Relaxed structures from a DFT study of Rh on Cu's site at the 1/2⟨110⟩ 60° dislocation in Cu (Fm-3m)

They can include metastable forms and reference structures, such as a clean host or a free molecule. Learned potentials proposed many of the starting structures, and made any amorphous part.

The defect in the dipole's cell (Cu629Rh), relaxed in PBEsol with the first 423 atoms held:
630
Lattice="38.3183 0 -0.6299 1.134 24.7042 0.6525 0 0 7.559" pbc="T T T"
Cu 37.302 9.267 -0.253
Cu 34.447 11.239 -0.177
Cu 31.819 0.883 -0.057
Cu 25.798 4.902 -0.086
Cu 21.376 4.965 -0.121
Cu 16.905 5.121 -0.135
Cu 22.924 6.986 -0.073
Cu 27.272 6.958 -0.053
Cu 31.613 7.018 -0.056
Cu 18.603 7.118 -0.092
Cu 35.933 7.139 -0.117
Cu 33.022 9.123 -0.106
Cu 30.176 11.139 -0.064
Cu 36.321 1.027 0.007
Cu 33.232 2.956 -0.027
Cu 37.722 3.107 0.033
Cu 30.205 4.933 -0.049
Cu 34.618 5.036 -0.019
Cu 24.434 9.028 -0.037
Cu 28.729 9.04 -0.048
Cu 20.152 9.137 -0.045
Cu 1.882 7.311 0.271
Cu 34.638 21.572 0.59
Cu 36.044 23.65 0.636
Cu 2.519 1.179 0.718
Cu 0.779 5.183 0.729
Cu 37.773 19.651 0.664
Cu 39.147 21.733 0.676
Cu 3.948 3.23 0.837
Cu 36.519 17.538 0.844
Cu 7.054 1.239 0.867
Cu 38.01 13.446 0.908
Cu 11.574 1.232 0.953
Cu 8.514 3.272 1.002
Cu 5.376 5.264 1.049
Cu 36.582 11.314 0.997
Cu 35.155 15.408 1.004
Cu 13.071 3.241 1.051
Cu 19.151 5.034 1.129
Cu 14.624 5.216 1.125
Cu 9.965 5.306 1.124
Cu 38.073 7.225 1.056
Cu 35.164 9.186 1.094
Cu 33.741 13.292 1.095
Cu 34.068 0.947 1.237
Cu 31.001 2.902 1.207
Cu 23.59 4.921 1.154
Cu 28.002 4.907 1.194
Cu 32.408 4.977 1.225
Cu 20.756 7.04 1.176
Cu 25.098 6.959 1.198
Cu 29.444 6.98 1.209
Cu 33.777 7.071 1.185
Cu 16.478 7.215 1.163
Cu 8.213 7.37 1.197
Cu 12.332 7.409 1.169
Cu 26.582 9.021 1.222
Cu 22.288 9.067 1.22
Cu 30.876 9.075 1.191
Cu 18.027 9.23 1.212
Cu 13.807 9.441 1.219
Cu 9.595 9.493 1.25
Cu 32.311 11.181 1.15
Cu 35.471 3.026 1.258
Cu 36.843 5.107 1.274
Cu 5.38 9.435 1.33
Cu 6.79 11.538 1.327
Cu 15.279 11.455 1.26
Cu 11.032 11.574 1.276
Cu 8.23 13.638 1.325
Cu 12.496 13.624 1.302
Cu 9.696 15.72 1.333
Cu 13.987 15.659 1.337
Cu 6.839 17.767 1.347
Cu 3.883 19.775 1.335
Cu 2.234 23.81 1.326
Cu 4.005 7.338 1.35
Cu 2.533 11.462 1.442
Cu 3.964 13.57 1.393
Cu 1.111 15.571 1.445
Cu 5.401 15.675 1.358
Cu 2.503 17.683 1.365
Cu 11.186 17.778 1.36
Cu 8.288 19.837 1.367
Cu 12.703 19.811 1.406
Cu 5.296 21.849 1.355
Cu 9.753 21.882 1.421
Cu 6.732 23.905 1.412
Cu 1.119 9.351 1.524
Cu 14.21 21.822 1.469
Cu 11.227 23.913 1.505
Cu 0.26 1.11 1.93
Cu 35.528 19.575 1.856
Cu 36.899 21.653 1.904
Cu 33.785 23.576 1.852
Cu 38.3 23.733 1.927
Cu 1.669 3.186 1.986
Cu 38.663 17.619 2.031
Cu 4.785 1.219 2.052
Cu 9.318 1.248 2.18
Cu 13.827 1.177 2.232
Cu 6.231 3.251 2.2
Cu 3.078 5.236 2.17
Cu 38.716 11.397 2.162
Cu 37.29 15.494 2.156
Cu 34.39 17.446 2.242
Cu 15.343 3.156 2.32
Cu 10.794 3.279 2.294
Cu 37.302 9.267 2.267
Cu 34.447 11.239 2.343
Cu 35.876 13.363 2.262
Cu 25.798 4.902 2.434
Cu 21.376 4.965 2.399
Cu 16.905 5.121 2.384
Cu 7.662 5.286 2.365
Cu 12.299 5.29 2.387
Cu 22.924 6.986 2.447
Cu 18.603 7.118 2.427
Cu 35.933 7.139 2.403
Cu 14.389 7.326 2.424
Cu 10.282 7.41 2.438
Cu 33.022 9.123 2.414
Cu 31.819 0.883 2.463
Cu 36.321 1.027 2.526
Cu 33.232 2.956 2.492
Cu 30.205 4.933 2.47
Cu 34.618 5.036 2.501
Cu 27.272 6.958 2.466
Cu 31.613 7.018 2.463
Cu 6.117 7.343 2.503
Cu 24.434 9.028 2.483
Cu 28.729 9.04 2.472
Cu 20.152 9.137 2.475
Cu 15.915 9.339 2.473
Cu 7.49 9.461 2.54
Cu 11.7 9.499 2.49
Cu 30.176 11.139 2.456
Cu 17.398 11.351 2.517
Cu 13.156 11.537 2.525
Cu 37.722 3.107 2.552
Cu 4.665 11.505 2.634
Cu 8.911 11.566 2.556
Cu 6.098 13.609 2.611
Cu 10.362 13.648 2.569
Cu 14.627 13.561 2.56
Cu 7.548 15.706 2.6
Cu 11.843 15.705 2.593
Cu 4.669 17.732 2.61
Cu 13.359 17.744 2.632
Cu 9.011 17.784 2.611
Cu 1.675 19.72 2.579
Cu 6.086 19.815 2.609
Cu 10.493 19.836 2.647
Cu 3.066 21.799 2.589
Cu 7.524 21.876 2.647
Cu 4.482 23.87 2.623
Cu 3.256 9.406 2.669
Cu 1.828 13.517 2.715
Cu 3.254 15.63 2.651
Cu 11.98 21.866 2.709
Cu 8.982 23.918 2.724
Cu 1.882 7.311 2.79
Cu 13.468 23.881 2.791
Cu 34.638 21.572 3.11
Cu 2.519 1.179 3.238
Cu 0.779 5.183 3.249
Cu 37.773 19.651 3.183
Cu 39.147 21.733 3.195
Cu 36.044 23.65 3.156
Cu 7.054 1.239 3.387
Cu 3.948 3.23 3.357
Cu 38.01 13.446 3.427
Cu 36.519 17.538 3.364
Cu 11.574 1.232 3.472
Cu 8.514 3.272 3.521
Cu 36.582 11.314 3.517
Cu 35.155 15.408 3.524
Cu 13.071 3.241 3.571
Cu 19.151 5.034 3.649
Cu 14.624 5.216 3.644
Cu 5.376 5.264 3.569
Cu 9.965 5.306 3.644
Cu 38.073 7.225 3.576
Cu 35.164 9.186 3.614
Cu 33.741 13.292 3.615
Cu 31.001 2.902 3.727
Cu 23.59 4.921 3.674
Cu 28.002 4.907 3.713
Cu 32.408 4.977 3.744
Cu 20.756 7.04 3.696
Cu 25.098 6.959 3.718
Cu 29.444 6.98 3.729
Cu 33.777 7.071 3.705
Cu 16.478 7.215 3.683
Cu 8.213 7.37 3.717
Cu 12.332 7.409 3.689
Cu 26.582 9.021 3.741
Cu 22.288 9.067 3.739
Cu 30.876 9.075 3.711
Cu 18.027 9.23 3.732
Cu 13.807 9.441 3.739
Cu 32.311 11.181 3.669
Cu 34.068 0.947 3.757
Cu 35.471 3.026 3.777
Cu 36.843 5.107 3.793
Cu 5.38 9.435 3.849
Cu 9.595 9.493 3.769
Cu 6.79 11.538 3.847
Cu 15.279 11.455 3.779
Cu 11.032 11.574 3.796
Cu 8.23 13.638 3.844
Cu 12.496 13.624 3.822
Cu 2.234 23.81 3.846
Cu 4.005 7.338 3.87
Cu 3.964 13.57 3.913
Cu 5.401 15.675 3.878
Cu 9.696 15.72 3.853
Cu 13.987 15.659 3.857
Cu 2.503 17.683 3.885
Cu 6.839 17.767 3.866
Cu 11.186 17.778 3.88
Cu 3.883 19.775 3.854
Cu 8.288 19.837 3.887
Cu 12.703 19.811 3.925
Cu 5.296 21.849 3.875
Cu 9.753 21.882 3.941
Cu 6.732 23.905 3.932
Cu 1.119 9.351 4.043
Cu 2.533 11.462 3.961
Cu 1.111 15.571 3.965
Cu 14.21 21.822 3.989
Cu 11.227 23.913 4.024
Cu 0.26 1.11 4.449
Cu 35.528 19.575 4.376
Cu 36.899 21.653 4.424
Cu 33.785 23.576 4.372
Cu 38.3 23.733 4.447
Cu 1.669 3.186 4.505
Cu 38.663 17.619 4.55
Cu 4.785 1.219 4.571
Cu 9.318 1.248 4.7
Cu 6.231 3.251 4.719
Cu 3.078 5.236 4.69
Cu 38.716 11.397 4.681
Cu 37.29 15.494 4.676
Cu 13.827 1.177 4.751
Cu 15.343 3.156 4.84
Cu 10.794 3.279 4.814
Cu 37.302 9.267 4.786
Cu 35.876 13.363 4.781
Cu 34.39 17.446 4.762
Cu 21.376 4.965 4.919
Cu 16.905 5.121 4.904
Cu 7.662 5.286 4.885
Cu 12.299 5.29 4.907
Cu 18.603 7.118 4.947
Cu 35.933 7.139 4.922
Cu 14.389 7.326 4.943
Cu 33.022 9.123 4.934
Cu 34.447 11.239 4.862
Cu 31.819 0.883 4.982
Cu 36.321 1.027 5.046
Cu 33.232 2.956 5.012
Cu 25.798 4.902 4.953
Cu 30.205 4.933 4.99
Cu 34.618 5.036 5.02
Cu 22.924 6.986 4.966
Cu 27.272 6.958 4.986
Cu 31.613 7.018 4.983
Cu 6.117 7.343 5.022
Cu 10.282 7.41 4.958
Cu 24.434 9.028 5.003
Cu 28.729 9.04 4.992
Cu 20.152 9.137 4.994
Cu 15.915 9.339 4.992
Cu 11.7 9.499 5.01
Cu 30.176 11.139 4.975
Cu 17.398 11.351 5.037
Cu 13.156 11.537 5.045
Cu 37.722 3.107 5.072
Cu 7.49 9.461 5.06
Cu 8.911 11.566 5.076
Cu 6.098 13.609 5.131
Cu 10.362 13.648 5.089
Cu 14.627 13.561 5.08
Cu 7.548 15.706 5.12
Cu 11.843 15.705 5.113
Cu 4.669 17.732 5.129
Cu 9.011 17.784 5.13
Cu 1.675 19.72 5.099
Cu 6.086 19.815 5.129
Cu 3.066 21.799 5.109
Cu 4.482 23.87 5.142
Cu 3.256 9.406 5.188
Cu 4.665 11.505 5.153
Cu 1.828 13.517 5.234
Cu 3.254 15.63 5.17
Cu 13.359 17.744 5.151
Cu 10.493 19.836 5.167
Cu 7.524 21.876 5.167
Cu 11.98 21.866 5.229
Cu 8.982 23.918 5.244
Cu 1.882 7.311 5.31
Cu 13.468 23.881 5.311
Cu 34.638 21.571 5.63
Cu 37.773 19.651 5.703
Cu 39.147 21.733 5.715
Cu 36.044 23.65 5.675
Cu 2.519 1.179 5.758
Cu 0.779 5.183 5.768
Cu 7.054 1.239 5.907
Cu 3.948 3.23 5.877
Cu 38.01 13.446 5.947
Cu 36.519 17.538 5.883
Cu 11.574 1.232 5.992
Cu 8.514 3.272 6.041
Cu 36.582 11.314 6.036
Cu 35.155 15.408 6.043
Cu 13.071 3.241 6.09
Cu 5.376 5.264 6.088
Cu 38.073 7.225 6.096
Cu 35.164 9.186 6.133
Cu 33.741 13.292 6.134
Cu 31.001 2.902 6.247
Cu 23.59 4.921 6.194
Cu 28.002 4.907 6.233
Cu 19.151 5.034 6.168
Cu 14.624 5.216 6.164
Cu 9.965 5.306 6.164
Cu 20.756 7.04 6.215
Cu 25.098 6.959 6.237
Cu 29.444 6.98 6.249
Cu 33.777 7.071 6.224
Cu 16.478 7.215 6.202
Cu 8.213 7.37 6.236
Cu 12.332 7.409 6.209
Cu 30.876 9.075 6.231
Cu 32.311 11.181 6.189
Cu 34.068 0.947 6.277
Cu 35.471 3.026 6.297
Cu 32.408 4.977 6.264
Cu 36.843 5.107 6.313
Cu 26.582 9.021 6.261
Cu 22.288 9.067 6.259
Cu 18.027 9.23 6.251
Cu 13.807 9.441 6.258
Cu 9.595 9.493 6.289
Cu 15.279 11.455 6.299
Cu 11.032 11.574 6.316
Cu 12.496 13.624 6.342
Cu 4.005 7.338 6.389
Cu 5.38 9.435 6.369
Cu 6.79 11.538 6.367
Cu 3.964 13.57 6.433
Cu 8.23 13.638 6.364
Cu 5.401 15.675 6.397
Cu 9.696 15.72 6.373
Cu 13.987 15.659 6.377
Cu 2.503 17.683 6.404
Cu 6.839 17.767 6.386
Cu 11.186 17.778 6.4
Cu 3.883 19.775 6.374
Cu 8.288 19.837 6.406
Cu 12.703 19.811 6.445
Cu 5.296 21.849 6.395
Cu 2.234 23.81 6.365
Cu 2.533 11.462 6.481
Cu 1.111 15.571 6.484
Cu 14.21 21.822 6.509
Cu 9.753 21.882 6.461
Cu 6.732 23.905 6.452
Cu 11.227 23.913 6.544
Cu 1.119 9.351 6.563
Cu 35.528 19.575 6.895
Cu 36.899 21.653 6.944
Cu 33.785 23.576 6.892
Cu 0.26 1.11 6.969
Cu 1.669 3.186 7.025
Cu 38.3 23.733 6.966
Cu 4.785 1.219 7.091
Cu 38.663 17.619 7.07
Cu 9.318 1.248 7.22
Cu 6.231 3.251 7.239
Cu 3.078 5.236 7.209
Cu 38.716 11.397 7.201
Cu 37.29 15.494 7.196
Cu 13.827 1.177 7.271
Cu 10.794 3.279 7.334
Cu 35.876 13.363 7.301
Cu 34.39 17.446 7.281
Cu 15.343 3.156 7.359
Cu 7.662 5.286 7.405
Cu 12.299 5.29 7.426
Cu 6.117 7.343 7.542
Cu 14.389 7.326 7.463
Cu 10.282 7.41 7.478
Cu 15.915 9.339 7.512
Cu 11.7 9.499 7.53
Cu 7.49 9.461 7.58
Cu 17.398 11.351 7.556
Cu 13.156 11.537 7.565
Cu 8.911 11.566 7.595
Cu 10.362 13.648 7.61
Cu 14.627 13.561 7.599
Cu 7.548 15.706 7.64
Cu 11.843 15.705 7.633
Cu 4.669 17.732 7.649
Cu 1.675 19.72 7.619
Cu 6.086 19.815 7.648
Cu 3.066 21.799 7.628
Cu 3.256 9.406 7.708
Cu 4.665 11.505 7.673
Cu 6.098 13.609 7.651
Cu 3.254 15.63 7.69
Cu 13.359 17.744 7.671
Cu 9.011 17.784 7.651
Cu 10.493 19.836 7.686
Cu 7.524 21.876 7.688
Cu 11.98 21.866 7.75
Cu 4.482 23.87 7.662
Cu 1.828 13.517 7.754
Cu 8.982 23.918 7.763
Cu 13.468 23.881 7.83
Cu 18.337 0.995 -0.264
Cu 27.323 0.827 -0.154
Cu 22.832 0.852 -0.229
Cu 19.851 2.971 -0.184
Cu 24.317 2.869 -0.146
Cu 28.774 2.87 -0.083
Cu 31.609 13.243 -0.091
Cu 25.913 11.087 -0.015
Cu 21.644 11.159 -0.005
Cu 23.115 13.182 0.029
Cu 27.362 13.178 -0.004
Cu 28.778 15.288 0.008
Cu 30.154 17.399 0.035
Cu 24.572 15.218 0.064
Cu 20.359 15.386 0.083
Cu 25.97 17.346 0.117
Cu 21.891 17.41 0.133
Rh 24.023 19.418 0.168
Cu 28.661 19.461 0.203
Cu 25.534 21.483 0.271
Cu 22.472 23.554 0.328
Cu 33.242 19.515 0.438
Cu 30.083 21.496 0.381
Cu 26.992 23.5 0.39
Cu 31.523 23.53 0.526
Cu 20.588 0.909 1.011
Cu 16.082 1.09 0.985
Cu 25.074 0.825 1.062
Cu 22.088 2.906 1.092
Cu 26.544 2.857 1.144
Cu 17.603 3.059 1.066
Cu 29.571 0.843 1.158
Cu 28.045 11.107 1.227
Cu 29.481 13.211 1.22
Cu 30.892 15.311 1.212
Cu 32.266 17.403 1.168
Cu 23.778 11.103 1.254
Cu 19.517 11.247 1.256
Cu 25.242 13.154 1.277
Cu 20.989 13.261 1.295
Cu 16.752 13.47 1.3
Cu 22.458 15.268 1.337
Cu 26.674 15.256 1.301
Cu 18.244 15.488 1.345
Cu 23.932 17.26 1.406
Cu 28.052 17.379 1.351
Cu 19.796 17.503 1.393
Cu 15.526 17.684 1.383
Cu 26.367 19.444 1.439
Cu 21.668 19.515 1.438
Cu 17.142 19.687 1.429
Cu 30.94 19.482 1.535
Cu 23.229 21.496 1.515
Cu 18.696 21.662 1.491
Cu 15.711 23.816 1.549
Cu 27.803 21.479 1.572
Cu 24.73 23.504 1.612
Cu 20.217 23.633 1.572
Cu 29.255 23.509 1.71
Cu 32.362 21.517 1.751
Cu 22.832 0.848 2.291
Cu 18.337 0.995 2.255
Cu 19.85 2.974 2.335
Cu 27.317 0.821 2.366
Cu 24.317 2.868 2.374
Cu 28.771 2.867 2.437
Cu 31.608 13.244 2.429
Cu 33.019 15.344 2.382
Cu 25.913 11.087 2.504
Cu 21.644 11.159 2.516
Cu 27.361 13.18 2.515
Cu 28.778 15.287 2.527
Cu 23.114 13.181 2.551
Cu 18.872 13.367 2.558
Cu 24.574 15.21 2.589
Cu 20.354 15.381 2.602
Cu 16.122 15.583 2.602
Cu 25.982 17.339 2.637
Cu 30.152 17.401 2.556
Cu 21.876 17.395 2.653
Cu 17.675 17.602 2.651
Cu 24.003 19.422 2.711
Cu 28.648 19.461 2.721
Cu 19.391 19.6 2.691
Cu 14.917 19.76 2.681
Cu 16.447 21.751 2.742
Cu 25.505 21.451 2.789
Cu 20.952 21.571 2.759
Cu 22.473 23.548 2.848
Cu 17.961 23.728 2.821
Cu 30.078 21.494 2.902
Cu 26.981 23.488 2.909
Cu 33.241 19.514 2.958
Cu 31.522 23.529 3.046
Cu 20.586 0.913 3.528
Cu 16.082 1.09 3.505
Cu 25.072 0.821 3.581
Cu 22.088 2.906 3.611
Cu 17.604 3.058 3.586
Cu 29.568 0.841 3.678
Cu 26.544 2.857 3.664
Cu 28.044 11.108 3.746
Cu 29.482 13.209 3.74
Cu 30.892 15.311 3.731
Cu 32.267 17.403 3.687
Cu 23.778 11.101 3.773
Cu 19.518 11.248 3.776
Cu 25.243 13.15 3.799
Cu 20.991 13.264 3.815
Cu 16.753 13.47 3.82
Cu 26.674 15.254 3.821
Cu 22.46 15.277 3.856
Cu 18.244 15.488 3.865
Cu 23.93 17.294 3.905
Cu 28.053 17.38 3.873
Cu 19.796 17.505 3.914
Cu 15.524 17.683 3.903
Cu 17.144 19.687 3.949
Cu 26.349 19.436 3.957
Cu 21.665 19.507 3.951
Cu 23.226 21.48 4.028
Cu 18.691 21.664 4.011
Cu 30.935 19.482 4.053
Cu 27.788 21.47 4.09
Cu 24.725 23.493 4.131
Cu 20.214 23.636 4.092
Cu 15.711 23.816 4.069
Cu 29.249 23.503 4.228
Cu 32.363 21.517 4.271
Cu 22.832 0.849 4.809
Cu 18.337 0.995 4.777
Cu 27.317 0.821 4.885
Cu 24.317 2.868 4.893
Cu 19.851 2.972 4.855
Cu 31.608 13.243 4.948
Cu 33.019 15.344 4.902
Cu 28.772 2.868 4.957
Cu 25.914 11.086 5.025
Cu 21.644 11.16 5.035
Cu 27.362 13.181 5.035
Cu 28.779 15.287 5.047
Cu 23.115 13.182 5.067
Cu 18.872 13.366 5.079
Cu 24.573 15.216 5.101
Cu 20.355 15.38 5.123
Cu 16.122 15.583 5.122
Cu 30.153 17.399 5.074
Cu 25.982 17.335 5.153
Cu 21.876 17.396 5.172
Cu 17.675 17.602 5.17
Cu 24.003 19.418 5.184
Cu 28.651 19.459 5.242
Cu 19.392 19.601 5.214
Cu 14.917 19.76 5.2
Cu 25.5 21.446 5.311
Cu 20.951 21.572 5.275
Cu 16.447 21.751 5.263
Cu 17.961 23.728 5.341
Cu 30.079 21.493 5.419
Cu 26.979 23.487 5.43
Cu 22.469 23.556 5.362
Cu 33.24 19.514 5.476
Cu 31.522 23.528 5.565
Cu 20.587 0.911 6.049
Cu 16.082 1.09 6.024
Cu 25.073 0.824 6.1
Cu 22.088 2.906 6.13
Cu 17.603 3.06 6.106
Cu 29.571 0.842 6.197
Cu 26.544 2.857 6.183
Cu 32.266 17.403 6.206
Cu 23.778 11.103 6.292
Cu 28.045 11.108 6.266
Cu 19.517 11.247 6.295
Cu 25.242 13.154 6.317
Cu 29.481 13.21 6.26
Cu 20.99 13.261 6.335
Cu 16.752 13.47 6.339
Cu 26.674 15.254 6.343
Cu 30.892 15.311 6.251
Cu 22.458 15.27 6.374
Cu 18.244 15.487 6.385
Cu 23.933 17.268 6.406
Cu 28.053 17.378 6.394
Cu 19.797 17.503 6.434
Cu 15.526 17.684 6.422
Cu 26.371 19.44 6.472
Cu 21.669 19.517 6.466
Cu 17.143 19.687 6.47
Cu 23.222 21.51 6.536
Cu 18.696 21.662 6.531
Cu 30.941 19.482 6.573
Cu 27.803 21.476 6.609
Cu 24.727 23.505 6.648
Cu 20.217 23.634 6.612
Cu 15.711 23.816 6.588
Cu 29.255 23.507 6.748
Cu 32.363 21.517 6.79
Cu 33.019 15.344 7.422
Cu 18.873 13.368 7.598
Cu 16.122 15.583 7.642
Cu 17.675 17.602 7.69
Cu 19.392 19.6 7.732
Cu 14.916 19.76 7.72
Cu 20.956 21.571 7.797
Cu 16.446 21.752 7.782
Cu 17.961 23.729 7.861
